Computed properties of SnZn2F6 (P-62m)

The formula and the starting structure were drawn at random, so another structure may well be more stable.

The geometry is from r2SCAN (VASP, 520 eV cutoff) under symmetry constraints. Single-point runs followed with the hybrid HSE06@PBE (GPAW). Values from PBEsol (VASP) and the machine-learned potential SevenNet-0 follow a separate relaxation.

Computing times, on virtual CPUs of a shared Intel Xeon server
Method | k-points | One run
r2SCAN (VASP) | 7×7×6 | not given
PBEsol (VASP) | 7×7×6 | not given
SCAN (VASP) | 7×7×6 | not given
HSE06@PBE (GPAW) | 4×4×3 | 4.6 min on 2 CPUs
SevenNet-0 | n/a | under 1 s on 1 CPU
One run is the wall time to compute the 9-atom cell from scratch, at fixed geometry with those k-points, plus any analysis of its bands, orbitals and charges, which differs between methods.

The crystal is hexagonal (P-62m). Its primitive cell in extended XYZ format, in Å:
9
Lattice="5.1273 0 0 -2.5636 4.4404 0 0 0 5.4999" pbc="T T T"
F 3.214 0 4.249
F 3.214 0 1.251
F 0.957 1.657 4.249
F 0.957 1.657 1.251
F -1.607 2.783 1.251
F -1.607 2.783 4.249
Zn 2.564 1.48 0
Zn 0 2.96 0
Sn 0 0 2.75

Zn has 6 F at 2.04 Å; Sn has 6 F at 2.43 Å.

Property | Method and value
Band gap (eV) | r2SCAN gives 3.17, HSE06@PBE gives 4.06, PBEsol gives 2.61
Formation energy (eV/atom) | r2SCAN gives −2.405, PBEsol gives −2.191, SevenNet-0 gives −2.184
Volume per atom (Å³) | r2SCAN gives 13.91, PBEsol gives 13.88, SevenNet-0 gives 14.57
Bulk modulus (GPa) | SevenNet-0 gives 67
Harmonic-mean electron mass (m_e) | r2SCAN gives 0.493, PBEsol gives 0.477

In r2SCAN the gap is indirect; the valence edge is mainly F p and Sn s; the conduction edge is mainly Zn s and Sn p.

At 0 K, SevenNet-0 finds it unstable, with imaginary vibration in a supercell of 72 atoms (down to 67i cm⁻¹).